Relaxed structures: P63/mmc Tc(0001) on C2/c Al2Ge2O7(110)

8 cells of Tc(0001) on 1 of Al2Ge2O7(110), with [1-210] along [1-10]; the film is strained by +0.3% and −4.7% in the plane and +1.6% along its normal. The learned potential PET-MAD placed the film on the substrate, for up to three pairs of terminations. DFT then relaxed up to 6 Å on each side of the interface, with the rest of the substrate held and the rest of the film rigid, and the same atoms of each slab alone.

The interface (16 Al, 16 Ge, 56 O and 48 Tc atoms), relaxed in r2SCAN+rVV10:
136
Lattice="5.2479 0 0 2.2906 9.4292 0 0 0 46.08" pbc="T T F"
O 3.802 3.613 6.734
O 4.056 0.618 7.423
Ge 3.366 2.161 7.537
O 1.647 2.115 7.812
Al 4.368 4.577 8.088
O 5.977 5.119 8.055
O 2.555 7.618 8.734
O 5.371 7.612 8.794
Al 6.547 8.983 8.832
O 4.444 2.892 9.121
Ge 1.522 6.212 9.145
O 3.145 5.049 9.284
Ge 0.849 2.067 9.376
O 0.475 0.38 9.651
Al 3.986 8.327 9.695
O 3.049 0.249 10.103
O 1.71 2.976 10.518
Al 3.316 3.669 10.571
O 6.394 5.996 10.859
O 3.848 7.479 11.201
O 4.109 2.292 11.684
Ge 4.897 6.246 11.736
Ge 3.425 0.651 11.789
O 4.117 4.652 11.856
O 6.759 8.917 12.479
O 1.903 0.866 12.608
Al 4.813 3.299 13.036
O 1.142 4.014 13.167
O 5.302 6.756 13.373
Al 6.829 7.802 13.807
O 2.671 6.352 13.966
Ge 1.307 0.838 14.248
O 5.083 1.816 14.194
Ge 2.19 4.687 14.334
O 3.662 3.709 14.387
O 3.116 8.601 14.616
Al 4.207 7.152 14.774
O 5.733 8.198 15.209
O 2.355 1.51 15.415
Al 3.932 2.226 15.546
O 1.594 4.659 15.974
O 4.276 6.037 16.103
O 4.626 0.885 16.716
Ge 5.308 4.859 16.781
Ge 6.165 8.714 16.844
O 4.556 3.259 16.909
O 1.949 7.536 17.523
O 4.631 8.914 17.652
Al 5.251 1.917 18.079
O 1.58 2.633 18.211
O 5.74 5.375 18.417
Al 2.018 6.421 18.851
O 3.109 4.971 19.01
O 0.273 0.435 19.238
Ge 4.036 8.886 19.292
O 4.1 2.327 19.431
Ge 2.627 3.305 19.378
O 3.554 7.22 19.66
Al 4.645 5.771 19.818
O 6.171 6.817 20.253
O 2.793 0.129 20.459
Al 4.369 0.845 20.59
O 2.032 3.278 21.018
O 4.714 4.655 21.147
O 7.369 8.901 21.746
Ge 5.758 3.499 21.84
O 4.997 1.894 21.944
Ge 6.598 7.308 21.907
O 2.325 6.153 22.699
O 2.167 1.167 22.8
O 5.086 7.534 22.758
Al 0.57 0.508 23.029
O 6.145 3.973 23.506
Ge 3.095 1.872 24.045
O 3.498 3.591 24.094
Al 2.372 5.074 24.09
O 4.578 0.939 24.311
O 3.089 8.484 24.321
Ge 4.523 7.451 24.407
O 3.974 5.824 24.793
Al 5.065 4.359 24.943
O 2.081 1.422 25.392
O 1.304 5.332 25.539
Al 7.077 9.024 25.477
O 5.619 8.089 25.58
O 5.203 3.089 26.164
Ge 1.69 2.677 26.583
O 2.359 9.424 27.084
Tc 1.384 5.578 27.654
Tc 1.476 0.805 28.444
Tc 2.455 7.737 28.389
Tc 5.105 7.905 28.396
Tc 3.969 0.884 28.491
Tc 5.185 3.22 28.456
Tc 4.008 5.607 28.486
Tc 2.641 3.362 28.606
Tc 0.112 0.02 30.528
Tc 1.341 2.354 30.534
Tc 5.27 4.767 30.524
Tc 3.791 7.138 30.534
Tc 6.414 7.082 30.472
Tc 2.753 0 30.555
Tc 3.982 2.406 30.643
Tc 2.578 4.799 30.646
Tc 4.085 0.873 32.84
Tc 2.65 3.243 32.826
Tc 5.304 3.242 32.834
Tc 3.917 5.574 32.774
Tc 2.51 7.94 32.799
Tc 1.447 0.872 32.856
Tc 6.529 5.601 32.942
Tc 5.134 7.937 32.858
Tc 0.14 0.05 35.007
Tc 2.764 0.05 35.007
Tc 1.369 2.407 35.007
Tc 3.992 2.407 35.007
Tc 2.597 4.764 35.007
Tc 5.221 4.764 35.007
Tc 3.826 7.122 35.007
Tc 6.45 7.122 35.007
Tc 1.454 0.865 37.239
Tc 4.078 0.865 37.239
Tc 2.683 3.223 37.239
Tc 5.307 3.223 37.239
Tc 3.912 5.58 37.239
Tc 6.536 5.58 37.239
Tc 2.516 7.937 37.239
Tc 5.14 7.937 37.239
Tc 0.128 0.036 39.389
Tc 2.752 0.036 39.389
Tc 1.356 2.394 39.389
Tc 3.98 2.394 39.389
Tc 2.585 4.751 39.389
Tc 5.209 4.751 39.389
Tc 3.814 7.108 39.389
Tc 6.438 7.108 39.389

The slab of C2/c Al2Ge2O7(110) alone (16 Al, 16 Ge and 56 O atoms), relaxed in r2SCAN+rVV10:
88
Lattice="5.2479 0 0 2.2906 9.4292 0 0 0 33.6" pbc="T T F"
O 3.802 3.613 6.722
O 4.056 0.618 7.411
Ge 3.366 2.161 7.525
O 1.647 2.115 7.8
O 5.977 5.119 8.043
Al 4.368 4.577 8.076
O 2.555 7.618 8.722
O 5.371 7.612 8.782
Al 6.547 8.983 8.82
O 4.444 2.892 9.109
Ge 1.522 6.212 9.133
O 3.145 5.049 9.272
Ge 0.849 2.067 9.363
O 0.475 0.38 9.639
Al 3.986 8.327 9.683
O 3.049 0.249 10.091
O 1.71 2.976 10.506
Al 3.316 3.669 10.559
O 6.394 5.996 10.847
O 3.848 7.479 11.189
O 4.109 2.292 11.672
Ge 4.897 6.246 11.724
Ge 3.425 0.651 11.777
O 4.117 4.652 11.844
O 6.759 8.917 12.467
O 1.903 0.866 12.596
Al 4.813 3.299 13.024
O 1.142 4.014 13.155
O 5.302 6.756 13.361
Al 6.829 7.802 13.795
O 2.671 6.352 13.954
Ge 1.307 0.838 14.236
O 5.083 1.816 14.182
Ge 2.19 4.687 14.322
O 3.662 3.709 14.375
O 3.116 8.601 14.604
Al 4.207 7.152 14.762
O 5.733 8.198 15.197
O 2.355 1.51 15.403
Al 3.932 2.226 15.534
O 1.594 4.659 15.962
O 4.276 6.037 16.091
O 4.626 0.885 16.704
Ge 5.308 4.859 16.769
Ge 6.165 8.714 16.832
O 4.556 3.259 16.897
O 1.949 7.536 17.511
O 4.631 8.914 17.64
Al 5.251 1.917 18.067
O 1.58 2.633 18.199
O 5.74 5.375 18.405
Al 2.018 6.421 18.839
O 3.109 4.971 18.998
O 0.273 0.435 19.226
Ge 4.036 8.886 19.28
O 4.1 2.327 19.419
Ge 2.627 3.305 19.366
O 3.554 7.22 19.648
Al 4.645 5.771 19.806
O 6.171 6.817 20.241
O 2.793 0.129 20.447
Al 4.369 0.845 20.578
O 2.032 3.278 21.006
O 4.714 4.655 21.135
Ge 5.758 3.493 21.824
O 7.363 8.918 21.751
O 5.066 1.855 21.933
Ge 6.58 7.327 21.877
O 2.382 6.097 22.413
O 5.081 7.579 22.751
Al 0.625 0.469 23.035
O 2.227 1.171 23.078
O 6.139 3.894 23.509
O 3.469 3.765 23.947
Al 2.242 5.245 23.915
Ge 3.095 2.077 24.215
O 3.086 8.527 24.324
O 4.74 1.251 24.481
Ge 4.702 7.365 24.466
Al 4.928 4.597 24.779
O 6.105 5.965 24.815
O 3.669 5.958 24.875
O 5.502 8.463 25.548
Al 7.111 9.007 25.521
O 2.294 2.036 25.779
Ge 0.58 1.991 26.082
O 5.128 3.528 26.185
O 0.147 0.534 26.877

The strained slab of P63/mmc Tc(0001) alone (48 Tc atoms), relaxed in r2SCAN+rVV10:
48
Lattice="5.2479 0 0 2.2906 9.4292 0 0 0 24" pbc="T T F"
Tc 1.434 0.825 6.554
Tc 4.058 0.825 6.554
Tc 2.663 3.182 6.554
Tc 5.287 3.182 6.554
Tc 3.891 5.539 6.554
Tc 6.515 5.539 6.554
Tc 2.496 7.896 6.554
Tc 5.12 7.896 6.554
Tc 0.127 0.015 8.615
Tc 2.751 0.015 8.615
Tc 1.356 2.372 8.615
Tc 3.98 2.372 8.615
Tc 2.584 4.729 8.615
Tc 5.208 4.729 8.615
Tc 3.813 7.087 8.615
Tc 6.437 7.087 8.615
Tc 1.47 0.856 10.954
Tc 4.094 0.856 10.954
Tc 2.698 3.213 10.954
Tc 5.322 3.213 10.954
Tc 3.927 5.57 10.954
Tc 6.551 5.57 10.954
Tc 2.532 7.928 10.954
Tc 5.156 7.928 10.954
Tc 0.15 0.036 13.096
Tc 2.774 0.036 13.096
Tc 1.378 2.394 13.096
Tc 4.002 2.394 13.096
Tc 2.607 4.751 13.096
Tc 5.231 4.751 13.096
Tc 3.836 7.108 13.096
Tc 6.46 7.108 13.096
Tc 1.464 0.852 15.328
Tc 4.088 0.852 15.328
Tc 2.693 3.21 15.328
Tc 5.317 3.21 15.328
Tc 3.921 5.567 15.328
Tc 6.545 5.567 15.328
Tc 2.526 7.924 15.328
Tc 5.15 7.924 15.328
Tc 0.138 0.023 17.479
Tc 2.762 0.023 17.479
Tc 1.366 2.381 17.479
Tc 3.99 2.381 17.479
Tc 2.595 4.738 17.479
Tc 5.219 4.738 17.479
Tc 3.823 7.095 17.479
Tc 6.447 7.095 17.479
